Relaxed structures: Fm-3m CaF2(111) on Amm2 BaTiO3(100)

6 cells of CaF2(111) on 5 of BaTiO3(100), with [10-1] along [011]; the film is strained by +4.6% and +0.6% in the plane and −2.4% along its normal. The learned potential PET-MAD placed the film on the substrate, for up to three pairs of terminations. DFT then relaxed up to 6 Å on each side of the interface, with the rest of the substrate held and the rest of the film rigid, and the same atoms of each slab alone.

The interface (25 Ba, 36 Ca, 72 F, 75 O and 25 Ti atoms), relaxed in r2SCAN+rVV10:
233
Lattice="4.0134 0 0 0.0528 20.0669 0 0 0 50.4" pbc="T T F"
O 2.067 2.065 6.869
Ba 0.015 4.011 6.916
O 2.078 6.078 6.869
Ba 0.026 8.024 6.916
O 2.089 10.092 6.869
Ba 0.036 12.038 6.916
O 2.099 14.105 6.869
Ba 0.047 16.051 6.916
O 2.11 18.118 6.869
Ba 0.057 20.064 6.916
O 2.048 0.068 8.775
O 0.071 2.046 8.775
Ti 1.984 1.973 8.761
O 2.058 4.082 8.775
Ti 1.995 5.987 8.761
O 0.082 6.06 8.775
O 2.069 8.095 8.775
Ti 2.005 10 8.761
O 0.092 10.073 8.775
O 2.079 12.108 8.775
Ti 2.016 14.013 8.761
O 0.103 14.087 8.775
O 2.09 16.122 8.775
Ti 2.026 18.027 8.761
O 0.113 18.1 8.775
Ba 0.006 0.003 10.812
O 2.067 2.062 10.804
Ba 0.017 4.017 10.812
O 2.077 6.075 10.804
Ba 0.027 8.03 10.812
O 2.088 10.089 10.804
Ba 0.038 12.043 10.812
O 2.098 14.102 10.804
Ba 0.048 16.057 10.812
O 2.109 18.116 10.804
O 2.055 0.081 12.774
Ti 1.97 1.965 12.774
O 0.087 2.055 12.774
O 2.066 4.095 12.774
Ti 1.981 5.979 12.774
O 0.097 6.069 12.774
O 2.077 8.108 12.774
Ti 1.992 9.992 12.774
O 0.108 10.082 12.774
O 2.087 12.122 12.774
Ti 2.002 14.005 12.774
O 0.119 14.095 12.774
O 2.098 16.135 12.774
Ti 2.013 18.019 12.774
O 0.129 18.109 12.774
Ba 0.005 0.005 14.76
O 2.067 2.062 14.76
Ba 0.016 4.019 14.76
O 2.078 6.075 14.76
Ba 0.026 8.032 14.76
O 2.088 10.088 14.76
Ba 0.037 12.045 14.76
O 2.099 14.102 14.76
Ba 0.048 16.059 14.76
O 2.109 18.115 14.76
O 2.055 0.081 16.745
Ti 1.97 1.965 16.745
O 0.087 2.055 16.745
O 2.066 4.095 16.745
Ti 1.981 5.979 16.745
O 0.097 6.069 16.745
O 2.077 8.108 16.745
Ti 1.992 9.992 16.745
O 0.108 10.082 16.745
O 2.087 12.122 16.745
Ti 2.002 14.005 16.745
O 0.119 14.095 16.745
O 2.098 16.135 16.745
Ti 2.013 18.019 16.745
O 0.129 18.109 16.745
Ba 0.005 0.005 18.731
O 2.067 2.062 18.731
Ba 0.016 4.019 18.731
O 2.078 6.075 18.731
Ba 0.026 8.032 18.731
O 2.088 10.088 18.731
Ba 0.037 12.045 18.731
O 2.099 14.102 18.731
Ba 0.048 16.059 18.731
O 2.109 18.115 18.731
Ti 1.935 1.999 20.724
O 0.108 6.036 20.719
O 2.07 8.143 20.713
Ti 1.978 10.004 20.683
O 0.112 10.12 20.684
O 2.088 12.156 20.663
Ti 1.993 13.985 20.675
O 0.115 14.093 20.707
O 2.113 16.119 20.686
Ti 2.032 17.981 20.695
O 0.171 18.1 20.694
O 2.075 0.117 20.751
O 0.098 2.064 20.778
O 2.078 4.053 20.76
Ti 1.951 5.928 20.754
Ba 0.023 8.093 22.648
O 2.094 10.267 22.627
O 2.226 18.02 22.639
O 2.061 6.077 22.684
Ba 4.03 12.086 22.743
O 2.054 14.043 22.725
Ba 0.077 15.993 22.696
Ba 0.112 20.001 22.698
O 1.972 2.046 22.884
Ba 3.974 4.034 23.045
O 2.098 8.289 24.395
Ti 1.982 10.072 24.538
Ti 1.933 6.206 24.636
Ti 1.912 14.007 24.639
O 2.197 16.03 24.643
Ti 2.124 17.859 24.565
O 0.35 18.009 24.578
O 2.159 19.958 24.583
Ti 2.058 1.654 24.725
O 0.084 6.405 24.711
O 0.157 10.118 24.662
O 0.082 14.151 24.756
O 1.964 4.45 24.937
O 2.072 12.177 24.863
O 3.836 1.995 24.963
F 2.036 7.041 26.517
F 2.267 9.884 26.504
F 2.799 17.851 26.472
F 1.635 1.25 26.71
Ca 0.057 8.435 26.707
F 1.795 14.324 26.717
Ca 3.737 15.402 27.094
F 3.585 4.343 27.255
Ca 1.662 11.969 27.427
Ca 3.624 2.197 27.577
Ca 1.554 5.206 27.64
Ca 1.36 19.049 27.556
F 3.696 13.028 27.916
F 1.092 16.844 28.108
F 0.503 10.173 28.191
F 3.448 19.978 28.186
F 3.974 6.809 28.266
F 1.584 3.051 28.378
F 3.358 15.393 29.45
F 1.608 12.188 29.684
F 1.599 5.394 29.845
F 1.49 18.9 29.782
F 3.55 2.057 29.857
F 3.252 8.822 30.027
Ca 3.542 13.234 30.436
Ca 1.458 16.57 30.408
Ca 3.474 6.64 30.523
Ca 1.278 9.864 30.456
Ca 1.527 3.227 30.609
Ca 3.504 19.95 30.569
F 1.451 14.418 31.194
F 3.486 17.644 31.174
F 1.485 0.961 31.289
F 3.532 4.31 31.275
F 1.377 7.631 31.284
F 3.535 11.136 31.261
F 1.455 3.257 32.821
F 3.471 6.602 32.821
F 1.473 9.946 32.821
F 3.488 13.291 32.821
F 1.49 16.635 32.821
F 3.506 19.98 32.821
Ca 1.448 1.021 33.561
Ca 3.464 4.365 33.561
Ca 1.466 7.71 33.561
Ca 3.481 11.054 33.561
Ca 1.483 14.399 33.561
Ca 3.499 17.743 33.561
F 3.458 2.129 34.3
F 1.46 5.473 34.3
F 3.476 8.818 34.3
F 1.478 12.162 34.3
F 3.493 15.507 34.3
F 1.495 18.851 34.3
F 1.449 1.028 35.88
F 3.465 4.372 35.88
F 1.467 7.717 35.88
F 3.482 11.061 35.88
F 1.484 14.406 35.88
F 3.5 17.75 35.88
Ca 3.458 2.136 36.62
Ca 1.46 5.48 36.62
Ca 3.475 8.825 36.62
Ca 1.478 12.169 36.62
Ca 3.493 15.514 36.62
Ca 1.495 18.858 36.62
F 1.454 3.244 37.359
F 3.47 6.588 37.359
F 1.472 9.932 37.359
F 3.487 13.277 37.359
F 1.49 16.621 37.359
F 3.505 19.966 37.359
F 3.461 2.167 38.938
F 1.463 5.511 38.938
F 3.479 8.856 38.938
F 1.481 12.2 38.938
F 3.496 15.545 38.938
F 1.499 18.889 38.938
Ca 1.452 3.279 39.681
Ca 3.468 6.623 39.681
Ca 1.47 9.968 39.681
Ca 3.486 13.312 39.681
Ca 1.488 16.657 39.681
Ca 3.503 20.001 39.681
F 1.453 1.048 40.428
F 3.468 4.392 40.428
F 1.47 7.737 40.428
F 3.486 11.081 40.428
F 1.488 14.426 40.428
F 3.503 17.77 40.428
F 1.464 3.322 41.975
F 3.479 6.667 41.975
F 1.481 10.011 41.975
F 3.497 13.356 41.975
F 1.499 16.7 41.975
F 3.514 20.044 41.975
Ca 1.455 1.083 42.729
Ca 3.47 4.427 42.729
Ca 1.472 7.772 42.729
Ca 3.488 11.116 42.729
Ca 1.49 14.461 42.729
Ca 3.506 17.805 42.729
F 3.47 2.213 43.493
F 1.472 5.557 43.493
F 3.487 8.902 43.493
F 1.489 12.246 43.493
F 3.505 15.591 43.493
F 1.507 18.935 43.493

The strained slab of Fm-3m CaF2(111) alone (36 Ca and 72 F atoms), relaxed in r2SCAN+rVV10:
108
Lattice="4.0134 0 0 0.0528 20.0669 0 0 0 30.24" pbc="T T F"
F 1.519 0.872 6.719
F 3.535 4.217 6.719
F 1.537 7.561 6.719
F 3.552 10.906 6.719
F 1.554 14.25 6.719
F 3.57 17.595 6.719
Ca 3.527 1.998 7.483
Ca 1.529 5.342 7.483
Ca 3.545 8.686 7.483
Ca 1.547 12.031 7.483
Ca 3.563 15.375 7.483
Ca 1.565 18.72 7.483
F 1.525 3.105 8.232
F 3.54 6.45 8.232
F 1.542 9.794 8.232
F 3.558 13.139 8.232
F 1.56 16.483 8.232
F 3.575 19.828 8.232
F 3.53 2.033 9.784
F 1.532 5.378 9.784
F 3.548 8.722 9.784
F 1.55 12.067 9.784
F 3.565 15.411 9.784
F 1.567 18.756 9.784
Ca 1.524 3.146 10.529
Ca 3.54 6.491 10.529
Ca 1.542 9.835 10.529
Ca 3.557 13.18 10.529
Ca 1.56 16.524 10.529
Ca 3.575 19.869 10.529
F 1.519 0.914 11.271
F 3.535 4.259 11.271
F 1.537 7.603 11.271
F 3.552 10.947 11.271
F 1.554 14.292 11.271
F 3.57 17.637 11.271
F 1.526 3.183 12.85
F 3.541 6.527 12.85
F 1.543 9.872 12.85
F 3.559 13.216 12.85
F 1.561 16.561 12.85
F 3.576 19.905 12.85
Ca 1.519 0.946 13.59
Ca 3.534 4.29 13.59
Ca 1.536 7.635 13.59
Ca 3.552 10.979 13.59
Ca 1.554 14.324 13.59
Ca 3.57 17.668 13.59
F 3.529 2.054 14.329
F 1.531 5.398 14.329
F 3.546 8.743 14.329
F 1.548 12.087 14.329
F 3.564 15.432 14.329
F 1.566 18.776 14.329
F 1.52 0.953 15.909
F 3.535 4.298 15.909
F 1.537 7.642 15.909
F 3.553 10.986 15.909
F 1.555 14.331 15.909
F 3.57 17.675 15.909
Ca 3.528 2.061 16.649
Ca 1.53 5.405 16.649
Ca 3.546 8.75 16.649
Ca 1.548 12.094 16.649
Ca 3.564 15.439 16.649
Ca 1.566 18.783 16.649
F 1.525 3.169 17.388
F 3.54 6.513 17.388
F 1.542 9.858 17.388
F 3.558 13.202 17.388
F 1.56 16.547 17.388
F 3.575 19.891 17.388
F 3.532 2.092 18.967
F 1.534 5.437 18.967
F 3.549 8.781 18.967
F 1.552 12.126 18.967
F 3.567 15.47 18.967
F 1.569 18.815 18.967
Ca 1.523 3.204 19.71
Ca 3.538 6.549 19.71
Ca 1.541 9.893 19.71
Ca 3.556 13.238 19.71
Ca 1.558 16.582 19.71
Ca 3.574 19.927 19.71
F 1.523 0.973 20.457
F 3.539 4.317 20.457
F 1.541 7.662 20.457
F 3.556 11.006 20.457
F 1.558 14.351 20.457
F 3.574 17.695 20.457
F 1.534 3.247 22.004
F 3.549 6.592 22.004
F 1.552 9.936 22.004
F 3.567 13.281 22.004
F 1.569 16.625 22.004
F 3.585 19.97 22.004
Ca 1.525 1.008 22.758
Ca 3.541 4.353 22.758
Ca 1.543 7.697 22.758
Ca 3.558 11.042 22.758
Ca 1.561 14.386 22.758
Ca 3.576 17.73 22.758
F 3.54 2.138 23.521
F 1.542 5.482 23.521
F 3.558 8.827 23.521
F 1.56 12.171 23.521
F 3.575 15.516 23.521
F 1.577 18.86 23.521

The interface (25 Ba, 36 Ca, 72 F, 75 O and 25 Ti atoms), relaxed in r2SCAN+rVV10:
233
Lattice="4.0134 0 0 0.0528 20.0669 0 0 0 51.2" pbc="T T F"
O 2.101 0.146 6.897
O 0.157 2.098 6.896
O 2.112 4.159 6.897
O 0.167 6.111 6.896
O 2.122 8.173 6.897
O 0.178 10.124 6.896
O 2.133 12.186 6.897
O 0.189 14.138 6.896
O 2.143 16.2 6.897
O 0.199 18.151 6.896
Ti 1.956 1.95 7.017
Ti 1.967 5.963 7.017
Ti 1.977 9.977 7.017
Ti 1.988 13.99 7.017
Ti 1.998 18.004 7.017
Ba 0.008 0.006 8.814
Ba 0.019 4.019 8.814
Ba 0.029 8.033 8.814
Ba 0.04 12.046 8.814
Ba 0.051 16.06 8.814
O 2.075 2.068 8.896
O 2.085 6.081 8.896
O 2.096 10.095 8.896
O 2.106 14.108 8.896
O 2.117 18.122 8.896
O 2.066 0.1 10.883
Ti 1.951 1.947 10.898
O 0.108 2.064 10.882
O 2.077 4.114 10.883
Ti 1.962 5.961 10.898
O 0.118 6.078 10.882
O 2.088 8.127 10.883
Ti 1.972 9.974 10.898
O 0.129 10.091 10.882
O 2.098 12.14 10.883
Ti 1.983 13.988 10.898
O 0.14 14.105 10.882
O 2.109 16.154 10.883
Ti 1.994 18.001 10.898
O 0.15 18.118 10.882
Ba 0.005 0.005 12.863
O 2.067 2.062 12.863
Ba 0.016 4.019 12.863
O 2.078 6.075 12.863
Ba 0.026 8.032 12.863
O 2.088 10.088 12.863
Ba 0.037 12.045 12.863
O 2.099 14.102 12.863
Ba 0.048 16.059 12.863
O 2.109 18.115 12.863
O 2.055 0.081 14.849
Ti 1.97 1.965 14.849
O 0.087 2.055 14.849
O 2.066 4.095 14.849
Ti 1.981 5.979 14.849
O 0.097 6.069 14.849
O 2.077 8.108 14.849
Ti 1.992 9.992 14.849
O 0.108 10.082 14.849
O 2.087 12.122 14.849
Ti 2.002 14.005 14.849
O 0.119 14.095 14.849
O 2.098 16.135 14.849
Ti 2.013 18.019 14.849
O 0.129 18.109 14.849
Ba 0.005 0.005 16.835
O 2.067 2.062 16.835
Ba 0.016 4.019 16.835
O 2.078 6.075 16.835
Ba 0.026 8.032 16.835
O 2.088 10.088 16.835
Ba 0.037 12.045 16.835
O 2.099 14.102 16.835
Ba 0.048 16.059 16.835
O 2.109 18.115 16.835
O 2.055 0.081 18.82
Ti 1.97 1.965 18.82
O 0.087 2.055 18.82
O 2.066 4.095 18.82
Ti 1.981 5.979 18.82
O 0.097 6.069 18.82
O 2.077 8.108 18.82
Ti 1.992 9.992 18.82
O 0.108 10.082 18.82
O 2.087 12.122 18.82
Ti 2.002 14.005 18.82
O 0.119 14.095 18.82
O 2.098 16.135 18.82
Ti 2.013 18.019 18.82
O 0.129 18.109 18.82
Ba 0.01 0.009 20.782
O 2.075 2.058 20.807
Ba 0.029 4.025 20.786
O 2.047 6.068 20.804
Ba 0.032 8.034 20.79
O 2.091 10.083 20.801
Ba 0.04 12.045 20.787
O 2.096 14.102 20.798
Ba 0.049 16.061 20.782
O 2.1 18.12 20.8
O 2.057 0.07 22.81
O 0.093 2.048 22.829
Ti 1.995 1.983 22.839
O 2.047 4.066 22.82
Ti 2.092 5.989 22.848
O 4.011 6.058 22.828
O 2.055 8.08 22.84
O 0.104 10.07 22.824
O 2.083 12.112 22.834
Ti 2.015 14.028 22.84
O 0.103 14.087 22.816
O 2.084 16.136 22.807
Ti 2.037 18.044 22.834
O 0.099 18.107 22.818
Ti 2.002 10.004 22.852
Ba 3.992 0.008 24.673
Ba 0.061 4.002 24.686
O 1.973 6.035 24.75
Ba 0.051 8.013 24.701
O 2.124 10.084 24.737
Ba 4.001 12.063 24.689
O 2.095 14.14 24.734
Ba 0.098 16.085 24.667
O 2.125 2.039 24.773
O 2.067 18.127 24.756
F 0.886 3.253 27.355
F 3.183 6.622 27.43
F 0.975 16.362 27.387
F 3.156 19.825 27.357
F 0.93 9.806 27.523
F 3.143 13.015 27.456
Ca 2.912 2.038 28.003
Ca 1.145 18.65 28.044
Ca 1.097 5.447 28.116
Ca 2.993 8.744 28.248
Ca 3 15.262 28.151
Ca 1.079 11.979 28.263
F 1.03 0.89 28.781
F 2.979 4.285 28.841
F 3.049 17.539 28.83
F 1.063 14.202 28.926
F 1.085 7.606 28.962
F 3.016 10.92 29
F 3.013 1.967 30.356
F 1.006 5.304 30.434
F 3.054 15.327 30.445
F 1.059 18.679 30.368
F 3.054 8.65 30.524
F 1.03 11.991 30.531
Ca 1.001 0.854 31.125
Ca 3.019 4.181 31.16
Ca 1.028 7.517 31.229
Ca 1.039 14.234 31.223
Ca 3.063 17.58 31.162
Ca 3.043 10.876 31.259
F 1.01 3.063 31.916
F 3.025 6.403 31.944
F 1.05 16.474 31.926
F 3.064 19.805 31.904
F 1.038 9.764 31.964
F 3.043 13.13 31.955
F 1.003 0.811 33.512
F 3.019 4.155 33.512
F 1.021 7.5 33.512
F 3.037 10.844 33.512
F 1.039 14.189 33.512
F 3.054 17.533 33.512
Ca 1.01 3.048 34.252
Ca 3.026 6.392 34.252
Ca 1.028 9.736 34.252
Ca 3.043 13.081 34.252
Ca 1.046 16.425 34.252
Ca 3.061 19.77 34.252
F 3.014 1.94 34.992
F 1.016 5.284 34.992
F 3.032 8.629 34.992
F 1.034 11.973 34.992
F 3.049 15.318 34.992
F 1.051 18.662 34.992
F 1.009 3.041 36.571
F 3.025 6.385 36.571
F 1.027 9.729 36.571
F 3.042 13.074 36.571
F 1.045 16.418 36.571
F 3.06 19.763 36.571
Ca 3.014 1.933 37.311
Ca 1.016 5.277 37.311
Ca 3.032 8.622 37.311
Ca 1.034 11.966 37.311
Ca 3.049 15.311 37.311
Ca 1.052 18.655 37.311
F 1.004 0.825 38.051
F 3.02 4.169 38.051
F 1.022 7.514 38.051
F 3.038 10.858 38.051
F 1.04 14.203 38.051
F 3.055 17.547 38.051
F 3.011 1.901 39.63
F 1.013 5.246 39.63
F 3.028 8.59 39.63
F 1.03 11.935 39.63
F 3.046 15.279 39.63
F 1.048 18.624 39.63
Ca 1.006 0.789 40.373
Ca 3.022 4.134 40.373
Ca 1.024 7.478 40.373
Ca 3.039 10.823 40.373
Ca 1.041 14.167 40.373
Ca 3.057 17.512 40.373
F 1.006 3.021 41.119
F 3.022 6.365 41.119
F 1.024 9.71 41.119
F 3.039 13.054 41.119
F 1.041 16.398 41.119
F 3.057 19.743 41.119
F 0.995 0.746 42.666
F 3.011 4.091 42.666
F 1.013 7.435 42.666
F 3.028 10.78 42.666
F 1.03 14.124 42.666
F 3.046 17.469 42.666
Ca 1.004 2.985 43.421
Ca 3.019 6.33 43.421
Ca 1.021 9.674 43.421
Ca 3.037 13.019 43.421
Ca 1.039 16.363 43.421
Ca 3.054 19.708 43.421
F 3.002 1.856 44.184
F 1.004 5.2 44.184
F 3.02 8.545 44.184
F 1.022 11.889 44.184
F 3.038 15.234 44.184
F 1.04 18.578 44.184
